Relaxed structures from a DFT study of an O vacancy near the interface of amorphous Al2O3 on β-Ga2O3(-201)

They can include metastable forms and reference structures, such as a clean host or a free molecule. Learned potentials proposed many of the starting structures, and made any amorphous part.

A reaction's end (Al48Ga60O161), relaxed in HSE06:
269
Lattice="10.5862 0 0 0.3246 10.5813 0 0 0 25.3893" pbc="T T T"
Al 0.463 9.939 0.029
Ga 5.97 8.683 0.117
Ga 3.674 6.659 0.217
Ga 7.833 0.142 0.425
Ga 9.874 2.253 0.355
Ga 1.684 4.237 0.439
O 3.371 4.856 0.82
O 5.447 6.943 0.778
O 7.604 9.076 1.037
O 0.985 2.671 1.08
O 0.393 5.517 1.077
O 4.764 9.95 1.116
O 9.593 0.463 1.18
O 3.883 1.906 1.247
O 6.207 4.008 1.165
O 8.389 6.13 1.177
O 6.649 1.423 1.275
O 2.616 7.688 1.3
O 10.485 8.492 1.329
O 1.848 10.427 1.324
O 8.82 3.372 1.435
Ga 6.451 5.884 2.017
Ga 4.336 3.758 2.084
Ga 2.074 1.602 2.235
Ga 8.688 8.026 2.192
Ga 3.216 9.277 2.17
Ga 1.039 7.187 2.252
Ga 5.069 0.788 2.424
Ga 7.268 2.886 2.485
Ga 9.377 4.943 2.484
Ga 10.84 10.108 2.632
O 4.933 5.311 3.114
O 2.756 3.216 3.155
O 7.117 7.361 3.161
O 3.319 0.388 3.312
O 5.504 2.518 3.348
O 9.887 6.718 3.276
O 7.664 4.627 3.362
O 2.071 6.031 3.438
O 4.293 8.184 3.435
O 1.492 8.834 3.409
O 0.618 1.081 3.478
O 9.254 9.447 3.472
O 6.453 10.252 3.533
O 8.318 1.751 3.625
O 10.517 3.929 3.582
Ga 3.785 6.491 3.958
Ga 5.989 8.533 4.03
Ga 1.656 4.357 4.073
Ga 7.787 0.091 4.187
Ga 10.005 2.262 4.154
Ga 9.751 6.89 5.148
Ga 3.22 0.516 5.174
Ga 5.389 2.627 5.212
Ga 7.57 4.74 5.206
Ga 1.414 8.948 5.245
O 4.922 0.937 5.743
O 9.259 5.216 5.732
O 0.847 7.288 5.743
O 3.096 9.42 5.745
O 7.09 3.058 5.753
O 1.499 4.487 5.938
O 6.402 5.926 5.931
O 3.672 6.596 5.866
O 5.908 8.695 5.939
O 2.084 1.713 5.973
O 9.88 2.39 6.003
O 4.233 3.824 5.951
O 8.611 8.062 6.027
O 10.836 10.179 5.969
O 7.694 0.199 6.05
Ga 7.031 7.415 6.934
Ga 0.527 1.155 6.997
Ga 8.122 2.037 7.042
Ga 2.685 3.254 6.986
Ga 10.296 4.151 6.993
Ga 4.839 5.367 6.952
Ga 1.897 6.232 6.962
Ga 4.099 8.341 6.961
Ga 9.322 9.613 6.966
Ga 6.269 10.475 7.047
O 2.519 7.783 7.945
O 9.334 0.782 8.005
O 6.553 1.473 8.006
O 0.924 2.911 8.001
O 8.734 3.592 8.007
O 3.103 5.024 7.993
O 0.337 5.679 7.989
O 5.281 7.115 7.974
O 4.694 9.889 7.979
O 1.551 0.062 8.211
O 3.733 2.188 8.21
O 5.9 4.321 8.205
O 8.079 6.429 8.209
O 10.279 8.534 8.215
Ga 3.237 0.515 8.778
Ga 5.401 2.659 8.806
Ga 7.576 4.764 8.816
Ga 9.771 6.863 8.794
Ga 1.395 8.965 8.786
Ga 7.327 9.391 9.534
Ga 9.196 0.883 9.884
Ga 0.794 3.041 9.872
Ga 2.991 5.154 9.875
Ga 5.205 7.259 9.864
O 0.315 1.348 10.396
O 2.502 3.464 10.4
O 4.689 5.585 10.423
O 6.889 7.73 10.382
O 8.999 9.789 10.377
O 3.126 0.633 10.627
O 8.053 2.116 10.63
O 10.222 4.239 10.635
O 9.672 6.991 10.649
O 4.005 8.428 10.614
O 1.256 9.09 10.629
O 6.204 10.556 10.584
O 5.305 2.774 10.658
O 7.479 4.902 10.667
O 1.833 6.338 10.668
Ga 1.357 0.278 11.635
Ga 6.491 1.491 11.604
Ga 10.052 8.753 11.638
Ga 4.676 9.973 11.587
Ga 3.542 2.408 11.674
Ga 8.665 3.666 11.666
Ga 5.708 4.531 11.718
Ga 0.255 5.774 11.69
Ga 7.88 6.67 11.682
Ga 2.451 7.878 11.669
O 1.982 1.817 12.63
O 10.688 10.298 12.602
O 4.736 1.177 12.707
O 6.938 3.318 12.735
O 4.125 3.968 12.657
O 6.319 6.092 12.678
O 8.533 8.175 12.672
O 2.869 9.611 12.662
O 7.518 0.461 12.841
O 9.716 2.586 12.834
O 9.118 5.427 12.763
O 0.678 7.545 12.774
O 5.675 8.92 12.836
O 1.299 4.683 12.853
O 3.462 6.848 12.952
Ga 9.214 0.911 13.348
Ga 0.822 3.007 13.391
Ga 7.364 9.361 13.391
Ga 2.965 5.155 13.457
Ga 5.159 7.28 13.463
Al 2.796 9.735 14.428
Al 4.673 1.212 14.509
Al 6.892 3.383 14.53
Al 9.142 5.5 14.585
Al 0.556 7.651 14.587
O 4.449 10.158 14.938
O 6.298 1.764 14.998
O 1.298 0.244 15.141
O 8.55 3.88 15.072
O 0.19 5.983 15.11
O 9.089 0.985 15.184
O 0.741 2.908 15.218
O 5.671 4.531 15.209
O 2.159 8.242 15.151
O 7.267 9.495 15.243
O 2.88 5.042 15.264
O 8.02 6.677 15.317
O 5.346 7.375 15.307
O 3.531 2.308 15.357
O 9.988 8.761 15.399
Al 6.44 6.071 15.914
Al 1.86 1.71 16.003
Al 7.31 0.674 16.106
Al 4.064 3.898 16.102
Al 9.647 2.734 16.207
Al 5.571 9.058 16.155
Al 10.501 10.36 16.17
Al 1.367 5.165 16.445
Al 8.459 8.298 16.417
Al 2.337 8.319 16.952
O 5.645 0.126 17.057
O 0.111 1.374 17.121
O 7.976 2.261 17.061
O 10.493 4.175 17.182
O 8.719 10.21 17.233
O 1.506 6.793 17.346
O 6.754 8.085 17.334
O 3.949 9.047 17.251
O 2.663 4.191 17.432
O 6.926 5.254 17.391
O 2.605 1.032 17.543
O 1.039 9.46 17.452
O 5.096 3.523 17.669
O 9.309 7.198 17.704
Al 4.093 0.135 17.907
Al 6.975 3.407 18.077
Al 1.079 0.428 18.28
Al 8.204 5.952 18.354
Al 3.816 4.12 18.728
Al 0.326 7.423 18.686
Al 7.788 0.54 18.811
Al 10.215 4.111 18.91
O 8.464 4.263 18.97
Al 6.628 8.274 19.105
O 6.622 1.919 19.163
O 10.698 5.749 19.557
O 2.105 7.908 19.633
O 4.364 0.441 19.66
O 4.171 5.562 19.674
O 7.477 6.807 19.718
O 4.925 8.341 19.712
O 7.543 9.634 19.704
O 9.127 0.687 19.899
O 0.45 2.88 19.864
O 10.303 8.587 19.922
O 1.154 0.181 19.952
O 3.48 2.941 20.002
Al 3.609 7.178 20.119
Al 5.213 2.064 20.276
Al 1.93 3.067 20.818
Al 1.23 9.11 20.838
Al 4.411 9.713 20.791
Al 10.515 1.277 20.901
Al 9.055 9.606 20.86
O 5.801 3.715 20.98
Al 5.023 5.296 21.347
Al 0.318 5.817 21.304
Al 7.982 6.493 21.39
O 1.658 4.656 21.671
O 9.232 5.233 21.84
O 4.09 6.863 21.805
O 2.911 9.43 21.766
O 8.644 8.027 21.918
O 10.595 10.241 21.92
O 5.401 1.47 21.975
O 1.561 1.827 21.957
O 0.897 7.312 22.008
O 6.405 6.239 22.076
O 5.532 9.32 22.088
O 9.485 2.206 22.25
O 8.14 10.53 22.338
Al 6.153 0.064 22.753
Al 5.599 3.13 22.763
O 4.282 4.408 22.774
Al 5.481 7.645 22.821
Al 8.881 3.734 22.906
Al 9.261 0.64 23.216
Al 2.639 4.758 23.168
O 7.183 3.69 23.497
Al 3.102 9.407 23.554
Al 1.728 1.718 23.677
Al 0.972 7.368 23.735
Al 8.623 8.302 23.661
O 6.915 7.971 23.986
O 3.046 0.529 24.106
O 2.046 3.408 24.15
O 2.188 6.129 24.22
O 9.858 7.046 24.247
O 4.264 8.155 24.19
O 1.526 8.946 24.268
O 0.233 1.025 24.365
O 5.265 2.409 24.412
O 9.731 4.152 24.422
O 9.415 9.726 24.41
O 6.186 10.493 24.508
O 8.255 1.669 24.695
Al 6.812 2.87 25.148
Al 4.482 0.966 25.15
Al 9.579 5.664 25.303
